Relaxed surfaces of Ti8CO4 (P-4m2)

Miller indices refer to the conventional cell with roughly a = 4.2 Å, c = 8.5 Å. A slab's termination, or an adsorbate's site, needn't be the most stable one. Unless it was free, the lattice is the bulk crystal's, which may come from another functional.

A (223) slab (8 C, 32 O and 64 Ti atoms), relaxed in r2SCAN with the first 42 atoms held:
104
Lattice="5.9818 0 0 2.9909 18.9939 0 0 0 25.8907" pbc="T T F"
Ti 2.991 2.66 10.949
Ti 5.982 2.708 10.975
O 4.486 12.198 10.971
Ti 1.495 0.159 11.305
Ti 4.486 0.154 11.303
O 5.982 9.653 11.304
O 4.486 7.109 11.637
Ti 5.982 16.598 11.633
Ti 2.991 16.647 11.659
O 2.991 4.552 11.963
C 5.982 4.552 11.963
Ti 4.486 14.024 11.95
Ti 7.477 14.073 11.976
O 4.486 1.994 12.289
Ti 2.991 11.499 12.293
Ti 5.982 11.451 12.268
Ti 1.495 8.945 12.621
Ti 4.486 8.949 12.624
O 2.991 18.444 12.622
Ti 2.991 6.443 12.977
Ti 5.982 6.395 12.951
O 7.477 15.9 12.955
Ti 4.486 3.821 13.268
Ti 1.495 3.869 13.294
C 2.991 13.342 13.281
O 5.982 13.342 13.281
Ti 5.982 1.247 13.586
Ti 2.991 1.295 13.611
O 7.477 10.785 13.607
O 2.991 8.24 13.94
Ti 4.486 17.735 13.939
Ti 7.477 17.74 13.942
O 1.495 5.696 14.273
Ti 2.991 15.186 14.269
Ti 5.982 15.234 14.295
C 2.991 3.139 14.599
O 5.982 3.139 14.599
Ti 7.477 12.612 14.586
Ti 4.486 12.66 14.612
O 1.495 0.581 14.925
Ti 2.991 10.038 14.904
Ti 5.982 10.086 14.929
O 5.984 2.226 7.657
C 2.958 16.33 8.196
O 5.969 16.29 8.223
Ti 6.087 4.05 8.344
Ti 1.507 6.616 8.257
Ti 2.898 4.117 8.426
Ti 1.598 1.557 8.603
Ti 4.468 1.572 8.636
O 7.49 13.488 8.578
Ti 5.96 18.097 8.949
O 1.489 8.413 9.032
O 2.947 11.017 9.019
Ti 7.452 15.382 9.066
Ti 3.013 18.022 9.073
C 3.041 5.979 9.247
Ti 4.464 15.56 9.195
O 5.971 5.979 9.278
Ti 3.041 12.876 9.605
O 1.491 3.361 9.698
Ti 5.995 12.968 9.698
Ti 7.461 10.172 9.904
O 2.999 0.864 9.99
Ti 4.512 10.397 10.027
Ti 5.927 7.846 10.316
O 4.494 17.299 10.317
Ti 2.932 7.748 10.366
Ti 4.519 5.296 10.585
O 2.971 14.777 10.6
C 5.978 14.775 10.61
Ti 1.512 5.221 10.675
O 5.98 17.061 15.239
Ti 1.515 7.554 15.303
Ti 4.494 7.596 15.267
Ti 2.965 4.967 15.577
Ti 5.99 5.005 15.581
O 4.497 14.475 15.596
Ti 4.493 2.468 15.895
O 2.977 11.934 15.939
C 6.005 11.948 15.943
Ti 1.502 2.394 15.966
Ti 5.953 18.867 16.249
O 4.448 9.415 16.258
Ti 8.948 18.921 16.257
Ti 4.479 16.295 16.415
O 5.943 6.783 16.54
Ti 7.477 16.579 16.599
O 4.484 4.321 16.839
Ti 2.994 13.83 16.941
Ti 5.949 13.761 16.975
Ti 4.507 11.223 17.101
O 2.968 1.72 17.275
C 6.016 1.747 17.343
Ti 7.468 11.38 17.283
Ti 5.926 8.589 17.422
Ti 2.917 8.655 17.476
O 7.475 18.264 17.582
Ti 1.41 6.037 17.841
Ti 4.384 6.17 17.831
O 7.508 13.203 18.02
Ti 3.01 3.643 18.1
Ti 5.834 3.629 18.203
Ti 4.481 1.074 18.319

A (112) slab (5 C, 20 O and 40 Ti atoms), relaxed in r2SCAN with the first 18 atoms held:
65
Lattice="5.9818 0 0 0 10.2882 0 0 0 26.8759" pbc="T T F"
O 4.486 0.754 12.217
C 0 3.332 12.221
O 2.991 3.332 12.221
O 4.486 5.91 12.226
O 0 8.476 12.221
Ti 4.486 2.44 13.422
Ti 0 5.034 13.437
Ti 1.495 7.605 13.436
Ti 4.486 7.609 13.44
Ti 0 10.135 13.407
Ti 2.991 10.18 13.439
Ti 1.495 2.485 13.454
Ti 2.991 5.078 13.469
O 0 1.593 14.655
C 2.991 1.593 14.655
O 1.495 4.171 14.659
O 2.991 6.737 14.655
O 1.495 9.303 14.65
O 4.536 4.063 7.522
Ti 0.066 3.344 8.488
Ti 3.003 3.355 8.516
Ti 4.482 5.771 8.479
Ti 1.541 0.814 8.633
Ti 5.869 8.499 8.648
Ti 4.477 0.645 8.651
Ti 1.52 5.926 8.686
Ti 2.945 8.539 8.713
C 3.022 5.055 9.742
O 1.499 2.482 9.762
O 5.976 5.071 9.76
O 1.446 7.605 9.773
O 2.959 10.218 9.832
Ti 2.978 1.604 10.989
Ti 5.931 1.649 10.963
Ti 1.511 4.162 10.951
Ti 4.494 4.225 10.999
Ti 2.997 6.772 10.991
Ti 5.953 6.827 11.01
Ti 1.459 9.312 10.965
Ti 4.456 9.312 11.017
Ti 2.994 3.294 15.845
Ti 2.961 8.414 15.832
Ti 1.526 0.707 15.875
Ti 4.5 0.759 15.899
Ti 0.021 3.277 15.91
Ti 4.477 5.828 15.852
Ti 1.482 5.881 15.875
Ti 5.965 8.439 15.862
O 5.98 4.99 17.049
O 4.468 2.45 17.131
O 4.477 7.58 17.064
C 0.005 10.117 17.126
O 2.977 10.131 17.141
Ti 3.006 6.719 18.216
Ti 0.034 1.516 18.254
Ti 4.609 4.117 18.332
Ti 1.486 4.228 18.31
Ti 5.944 6.624 18.32
Ti 3.06 1.586 18.389
Ti 4.466 9.169 18.414
Ti 1.472 9.323 18.578
O 2.976 3.406 19.152
O 1.523 0.857 19.309
C 2.967 8.275 19.313
O 5.969 8.307 19.283

A (212) slab (6 C, 24 O and 48 Ti atoms), relaxed in r2SCAN with the first 33 atoms held:
78
Lattice="9.3785 0 0 -1.9077 9.2637 0 0 0 25.0467" pbc="T T F"
O 0.874 1.146 10.801
Ti 5.588 1.151 10.812
O 2.735 3.46 10.797
Ti 7.43 3.461 10.8
Ti -0.078 5.778 10.802
O 4.609 5.777 10.801
Ti 1.789 8.094 10.801
Ti 2.694 1.52 11.64
O 7.438 1.532 11.666
Ti 4.585 3.841 11.651
Ti 6.525 6.172 11.684
Ti -1.036 8.478 11.661
C 3.655 8.478 11.662
Ti -0.078 1.915 12.525
O 4.609 1.915 12.524
Ti 1.789 4.231 12.525
O -1.034 6.547 12.524
Ti 3.68 6.552 12.536
O 0.827 8.861 12.521
Ti 5.522 8.862 12.524
Ti 6.525 2.309 13.408
C 3.655 4.615 13.386
Ti 8.342 4.615 13.385
Ti 0.786 6.922 13.364
O 5.53 6.933 13.389
Ti 2.677 9.242 13.375
Ti 1.789 0.368 14.249
O 8.345 2.684 14.248
O 0.827 4.999 14.245
Ti 5.522 5 14.248
O 2.702 7.316 14.248
Ti 7.393 7.316 14.249
Ti 3.68 2.689 14.259
O 4.611 1.833 7.532
Ti 3.746 6.618 7.471
Ti 5.616 8.778 7.593
O 0.864 8.732 7.712
Ti 4.564 0.004 8.092
C 5.624 6.852 8.091
Ti 6.329 2.402 8.245
O 7.413 9.161 8.232
Ti 0.933 6.825 8.275
Ti 8.382 4.633 8.481
Ti 1.67 0.334 9.041
O 6.5 0.451 9.028
O 0.857 4.888 8.996
Ti 3.713 2.722 9.056
Ti 7.384 7.317 9.093
O 2.74 7.375 9.077
Ti 5.589 5.066 9.152
Ti 2.655 5.364 9.837
Ti 8.415 0.782 9.932
C 5.528 3.078 9.936
Ti 4.615 7.708 9.939
Ti 0.9 3.101 10.007
O 7.411 5.423 10.012
C 3.645 0.722 15.109
O 5.531 3.019 15.079
Ti 0.77 3.074 15.124
Ti 4.569 7.701 15.123
Ti 8.375 0.785 15.156
Ti 2.702 5.355 15.182
Ti 5.5 1.099 15.943
Ti 7.341 3.437 15.905
O 6.486 8.072 15.882
O 0.856 1.211 15.972
O 2.663 3.41 15.988
Ti -0.056 5.78 15.987
Ti 1.708 8.091 16.139
Ti 2.717 1.46 16.696
Ti 4.565 3.765 16.704
Ti 6.446 6.185 16.747
C 1.732 6.174 16.848
Ti -1.112 8.562 16.815
O 3.568 8.531 16.952
Ti 3.632 6.528 17.448
Ti 5.472 8.788 17.43
O 0.604 9.052 17.578

A (212) slab (6 C, 24 O and 48 Ti atoms), relaxed in r2SCAN with the first 26 atoms held:
78
Lattice="9.3785 0 0 -1.9077 9.2637 0 0 0 24.2057" pbc="T T F"
O 0.874 1.146 10.801
Ti 5.588 1.151 10.812
O 2.735 3.46 10.797
Ti 7.43 3.461 10.8
Ti -0.078 5.778 10.802
O 4.609 5.777 10.801
Ti 1.789 8.094 10.801
Ti 2.694 1.52 11.64
O 7.438 1.532 11.666
Ti 4.585 3.841 11.651
Ti 6.525 6.172 11.684
Ti -1.036 8.478 11.661
C 3.655 8.478 11.662
Ti -0.078 1.915 12.525
O 4.609 1.915 12.524
Ti 1.789 4.231 12.525
O -1.034 6.547 12.524
Ti 3.68 6.552 12.536
O 0.827 8.861 12.521
Ti 5.522 8.862 12.524
Ti 6.525 2.309 13.408
C 3.655 4.615 13.386
Ti 8.342 4.615 13.385
Ti 0.786 6.922 13.364
O 5.53 6.933 13.389
Ti 2.677 9.242 13.375
O 4.548 1.808 7.547
Ti 1.621 4.231 7.465
O 6.663 4.157 7.49
Ti 3.682 6.61 7.485
O 0.841 8.731 7.644
Ti 5.556 8.879 7.616
Ti -0.166 2.002 7.717
Ti 6.32 2.412 8.111
Ti 0.902 6.857 8.093
C 5.594 6.917 8.073
Ti 2.652 9.228 8.085
O 7.438 9.247 8.12
Ti 8.4 4.697 8.168
Ti 5.626 5.055 9.027
Ti 1.739 0.329 9.075
O 6.401 0.399 9.078
Ti 3.648 2.679 9.072
O 2.684 7.335 9.107
Ti 7.358 7.358 9.072
O 0.862 5.052 9.151
Ti 8.39 0.801 9.932
Ti 0.846 3.08 9.92
C 5.551 3.078 9.889
Ti 2.787 5.35 9.853
O 7.431 5.4 9.924
Ti 4.607 7.7 9.944
Ti 1.833 0.392 14.22
Ti 7.374 7.33 14.183
Ti 3.717 2.712 14.255
O 8.358 2.68 14.27
O 0.824 4.998 14.284
Ti 5.513 5.018 14.284
O 2.752 7.337 14.305
C 3.721 0.755 15.092
Ti 8.519 0.753 15.098
O 5.576 3.037 15.051
Ti 0.815 3.02 15.153
Ti 2.675 5.373 15.162
Ti 4.782 7.745 15.152
Ti 7.365 3.457 15.931
Ti -0.084 5.616 16.037
O 6.58 8.144 16.039
O 0.881 1.119 16.068
Ti 5.518 1.185 16.056
O 2.666 3.454 16.057
Ti 2.043 8.082 16.109
Ti -0.795 8.268 16.344
Ti 2.755 1.491 16.643
Ti 4.625 3.819 16.649
Ti 6.648 6.126 16.554
O 3.838 8.635 16.62
C 1.6 6.268 16.707
